Relaxed surfaces of TePd6S8 (Fm-3m)

Miller indices refer to the conventional cell with roughly a = 11.2 Å. A slab's termination, or an adsorbate's site, needn't be the most stable one. Unless it was free, the lattice is the bulk crystal's, which may come from another functional.

A (111) slab (12 Pd, 16 S and 2 Te atoms), relaxed in r2SCAN+rVV10 with the first 12 atoms held:
30
Lattice="7.8957 0 0 -3.9479 6.8379 0 0 0 25.3188" pbc="T T F"
Pd 0 2.279 10.805
Te 3.948 2.279 10.805
Pd -1.974 5.698 10.805
Pd 1.974 5.698 10.805
S 1.676 0.968 11.732
S 6.22 0.968 11.732
S 3.948 4.902 11.732
S 3.948 2.279 13.587
Pd 1.974 1.14 14.028
Pd 5.922 1.14 14.028
Pd 3.948 4.559 14.028
S 0 0 14.469
S 0 4.559 7.147
S 3.948 2.279 7.609
Pd -1.921 3.45 7.679
Pd 1.921 3.45 7.679
Pd 0 6.776 7.679
S -1.689 3.584 9.9
S 1.689 3.584 9.9
S 0 6.508 9.9
S 2.248 1.298 16.305
S 5.648 1.298 16.305
S 3.948 4.242 16.305
Te 0 0 17.193
Pd -1.917 3.452 17.153
Pd 1.917 3.452 17.153
Pd 0 6.772 17.153
S 0 2.657 18.195
S -1.647 5.509 18.195
S 1.647 5.509 18.195

A (110) slab (18 Pd, 24 S and 3 Te atoms), relaxed in r2SCAN+rVV10 with the first 22 atoms held:
45
Lattice="7.8957 0 0 0 11.1662 0 0 0 26.1236" pbc="T T F"
Te 0 0 11.088
Pd 3.948 0 11.088
S 2.272 1.606 11.088
S 5.624 1.606 11.088
Pd 3.948 5.583 11.088
S 2.272 9.56 11.088
S 5.624 9.56 11.088
S 3.948 3.977 12.764
S 3.948 7.189 12.764
Pd 1.974 2.792 13.062
Pd 5.922 2.792 13.062
Pd 1.974 8.375 13.062
Pd 5.922 8.375 13.062
S 0 1.606 13.36
S 0 9.56 13.36
Pd 0 0 15.036
S 1.676 3.977 15.036
S 6.22 3.977 15.036
Pd 0 5.583 15.036
Te 3.948 5.583 15.036
S 1.676 7.189 15.036
S 6.22 7.189 15.036
S 0 2.277 8.546
S 0 8.889 8.546
Pd 0 0 8.559
Pd 1.991 2.992 9.351
Pd 5.905 2.992 9.351
S 3.948 4.05 9.384
S 3.948 7.116 9.384
Pd 1.991 8.174 9.351
Pd 5.905 8.174 9.351
S 0 1.566 16.708
S 0 9.6 16.708
Pd 2.025 2.697 16.924
Pd 5.871 2.697 16.924
Pd 2.025 8.469 16.924
Pd 5.871 8.469 16.924
S 3.948 3.913 17.276
S 3.948 7.253 17.276
Pd 3.948 0 18.708
Te 0 0 18.788
S 2.286 1.619 18.936
S 5.61 1.619 18.936
S 2.286 9.547 18.936
S 5.61 9.547 18.936

A (311) slab (24 Pd, 32 S and 4 Te atoms), relaxed in r2SCAN+rVV10 with the first 29 atoms held:
60
Lattice="7.8957 0 0 -3.9479 13.0936 0 0 0 28.946" pbc="T T F"
S 3.948 3.93 11.706
Pd 0 1.19 12.19
Te 3.948 1.19 12.19
Pd -1.974 7.737 12.19
Pd 1.974 7.737 12.19
S 0 11.544 12.674
S 3.948 6.962 13.135
S 1.676 0.505 13.643
S 6.22 0.505 13.643
Pd 3.948 4.761 13.873
Pd -1.974 11.308 13.873
Pd 1.974 11.308 13.873
S -1.676 9.017 14.104
S 1.676 9.017 14.104
S 3.948 2.56 14.612
S 3.948 11.072 15.073
Pd 1.974 1.785 15.557
Pd 5.922 1.785 15.557
Pd 0 8.332 15.557
Te 3.948 8.332 15.557
S 3.948 5.592 16.041
S 0 1.011 16.502
S -1.676 7.647 17.01
S 1.676 7.647 17.01
Pd 1.974 5.356 17.24
Pd 5.922 5.356 17.24
Pd 3.948 11.903 17.24
S 2.272 3.066 17.471
S 5.624 3.066 17.471
Pd 0 2.881 7.464
S 0 0.717 7.883
Pd 1.923 0.393 8.968
Pd 5.972 0.393 8.968
S 0 4.282 9.172
Te 0 6.967 9.15
S 0 12.597 9.415
S 2.19 6.438 10.223
S 5.705 6.438 10.223
Pd 3.948 7.82 10.183
Pd 1.936 4.135 10.486
Pd 5.959 4.135 10.486
Pd 0 10.673 10.588
S 1.69 1.834 10.715
S 6.206 1.834 10.715
S 0 8.511 11.252
S 3.948 9.649 17.888
S 0 5.127 18.443
Pd 3.948 1.948 18.587
Te 0 2.619 18.633
Pd -2.036 8.954 18.929
Pd 2.036 8.954 18.929
S 3.948 12.658 19.461
S 0 8.725 20.078
Pd -1.952 11.692 20.237
Pd 1.952 11.692 20.237
S 2.919 0.708 20.285
S 4.977 0.708 20.285
S -2.919 9.726 20.957
S 2.919 9.726 20.957
S 0 10.65 21.003

A (100) slab (24 Pd, 32 S and 4 Te atoms), relaxed in r2SCAN+rVV10:
60
Lattice="7.8957 0 0 0 15.7915 0 0 0 25.4462" pbc="T T F"
Te 0 0.04 7.583
Pd 3.948 1.092 8.589
S 2.894 7.931 8.62
S 5.002 7.931 8.62
Pd 0 10.852 8.579
S 0 2.412 8.651
S 0 13.183 8.714
S 0 6.743 8.856
S 2.053 15.735 8.904
S 5.843 15.735 8.904
S 0 8.816 9.624
Pd 2.04 6.182 9.908
Pd 5.856 6.182 9.908
Pd 2.148 9.715 9.905
Pd 5.747 9.715 9.905
Pd 1.827 2.054 10.012
Pd 6.069 2.054 10.012
Pd 1.889 13.707 9.979
Pd 6.007 13.707 9.979
S 3.948 1.743 11.109
S 1.62 4.135 11.06
S 6.275 4.135 11.06
S 3.948 6.175 11.122
S 1.67 11.695 11.099
S 6.225 11.695 11.099
S 3.948 14.116 11.108
S 3.948 9.603 11.22
Pd 3.948 0.026 12.723
Te 3.948 3.995 12.723
Pd 0 4.104 12.723
Pd 3.948 7.868 12.723
Pd 0 11.736 12.723
Te 3.948 11.875 12.723
S 3.948 9.603 14.226
S 3.948 1.743 14.337
S 3.948 6.175 14.324
S 1.67 11.695 14.347
S 6.225 11.695 14.347
S 3.948 14.116 14.338
S 1.62 4.135 14.386
S 6.275 4.135 14.386
Pd 1.827 2.054 15.435
Pd 6.069 2.054 15.435
Pd 2.04 6.182 15.538
Pd 5.856 6.182 15.538
Pd 2.148 9.715 15.541
Pd 5.747 9.715 15.541
Pd 1.889 13.707 15.467
Pd 6.007 13.707 15.467
S 0 8.816 15.822
S 2.053 15.735 16.542
S 5.843 15.735 16.542
S 0 6.743 16.59
S 0 13.183 16.733
S 0 2.412 16.796
S 2.894 7.931 16.826
S 5.002 7.931 16.826
Pd 3.948 1.092 16.858
Pd 0 10.852 16.867
Te 0 0.04 17.863

A (331) slab (24 Pd, 32 S and 4 Te atoms), relaxed in r2SCAN+rVV10 with the first 21 atoms held:
60
Lattice="7.8957 0 0 3.9479 17.2083 0 0 0 24.1763" pbc="T T F"
S 1.676 4.776 10.439
S 6.22 4.776 10.439
S 7.896 10.595 10.789
Pd 7.896 0.906 11.351
Pd 5.922 9.51 11.351
Pd 9.87 9.51 11.351
S 3.948 8.425 11.913
S 5.624 14.243 12.263
S 10.167 14.243 12.263
S 7.896 2.854 12.614
Pd 1.974 4.076 12.632
Pd 5.922 4.076 12.632
S 3.948 5.298 12.65
Pd 3.948 12.68 12.632
Te 7.896 12.68 12.632
S 5.624 11.116 13
S 10.167 11.116 13
S 3.948 16.935 13.351
Pd 3.948 7.246 13.913
Pd 5.922 15.85 13.913
Pd 9.87 15.85 13.913
S 2.297 1.502 7.24
S 5.599 1.502 7.24
S 3.948 7.725 7.492
S 7.896 9.915 7.546
Te 7.896 0.012 7.661
Pd 5.903 8.832 7.79
Pd 9.888 8.832 7.79
Pd 7.896 17.153 7.779
S 6.2 15.541 7.868
S 9.591 15.541 7.868
S 3.948 4.168 8.249
Pd 2.018 3.065 8.897
Pd 5.877 3.065 8.897
Pd 7.896 11.744 8.863
S 7.896 2.029 9.358
S 6.203 7.867 9.756
S 9.589 7.867 9.756
Te 3.948 6.201 9.97
S 7.896 13.752 10.02
Pd 7.896 6.364 10.052
Pd 5.926 14.968 10.071
Pd 9.865 14.968 10.071
S 3.948 16.187 10.062
S 2.279 3.186 14.721
S 5.617 3.186 14.721
S 7.896 14.844 14.738
Pd 5.908 10.242 15.032
Pd 9.884 10.242 15.032
Te 7.896 1.691 15.1
Pd 3.948 1.671 15.15
S 3.948 9.184 15.197
Pd 7.896 12.582 15.222
S 2.223 0.133 15.685
S 5.673 0.133 15.685
S 3.948 6.017 15.91
Pd 1.957 4.909 16.072
Pd 5.939 4.909 16.072
S 7.896 10.478 16.191
S 7.896 4.064 16.857

A (210) slab (30 Pd, 40 S and 5 Te atoms), relaxed in r2SCAN+rVV10 with the first 30 atoms held:
75
Lattice="11.1662 0 0 -5.5831 12.4842 0 0 0 26.7642" pbc="T T F"
Pd 2.792 4.994 11.227
Pd 8.375 4.994 11.227
Pd 0 11.236 11.227
Pd 5.583 11.236 11.227
S -1.606 9.646 11.757
S 1.606 9.646 11.757
S 3.977 3.215 12.134
S 7.189 3.215 12.134
Pd 2.792 1.248 12.475
Pd 8.375 1.248 12.475
Te 0 7.491 12.475
S -3.977 11.766 12.817
S 3.977 11.766 12.817
S -1.606 5.335 13.194
S 1.606 5.335 13.194
Pd 0 3.745 13.724
Pd 5.583 3.745 13.724
Pd -2.792 9.987 13.724
Pd 2.792 9.987 13.724
S 1.606 2.155 14.254
S 9.56 2.155 14.254
S -1.606 8.209 14.631
S 1.606 8.209 14.631
Te 0 0 14.972
Pd -2.792 6.242 14.972
Pd 2.792 6.242 14.972
S 3.977 4.275 15.314
S 7.189 4.275 15.314
S -3.977 10.329 15.691
S 3.977 10.329 15.691
S 0 3.752 7.66
Te 5.583 9.786 7.843
S 3.429 2.011 7.995
S 7.737 2.011 7.995
S 3.952 7.907 8.12
S 7.214 7.907 8.121
Pd 2.088 3.801 8.471
Pd 9.078 3.801 8.471
Pd 5.583 6.393 8.759
Pd 2.579 0.204 9.008
Pd 8.587 0.204 9.008
Pd 0 5.568 9.043
S 4.024 4.764 9.318
S 7.142 4.764 9.318
S -3.979 10.726 9.655
S 3.979 10.726 9.655
Te 5.583 2.628 9.89
Pd -2.815 8.739 9.97
Pd 2.815 8.74 9.97
S -1.611 6.751 10.277
S 1.611 6.751 10.277
S 4.028 0.394 10.727
S 7.138 0.394 10.727
Pd 5.583 8.676 16.105
Pd 2.932 2.499 16.223
Pd 8.234 2.498 16.223
Pd 0 8.603 16.278
S 4.035 7.059 16.651
S 7.132 7.059 16.651
Pd -2.401 11.065 17.326
Pd 2.402 11.066 17.326
Pd 0.002 0.654 17.357
Te 5.583 4.939 17.421
S 2.226 0.696 17.488
S 8.943 0.695 17.487
S -1.577 8.996 17.972
S 1.577 8.997 17.973
S 3.923 3.071 18.229
S 7.244 3.071 18.228
Pd 5.584 1.497 18.465
Pd -3.621 8.143 18.495
Pd 3.621 8.143 18.495
S -1.037 11.975 18.995
S 1.037 11.975 18.994
S 5.583 7.317 19.462
